Relaxed crystal structures

AgCdSb (F-43m), relaxed in r2SCAN:
{"group": "F-43m", "cell": {"a": 6.617}, "sites": [["Ag", "4a", 0, 0, 0], ["Cd", "4c", 0.25, 0.25, 0.25], ["Sb", "4d", 0.75, 0.75, 0.75]]}

MgAgSb (F-43m), relaxed in r2SCANh:
{"group": "F-43m", "cell": {"a": 6.498}, "sites": [["Mg", "4a", 0, 0, 0], ["Ag", "4c", 0.25, 0.25, 0.25], ["Sb", "4b", 0.5, 0.5, 0.5]]}
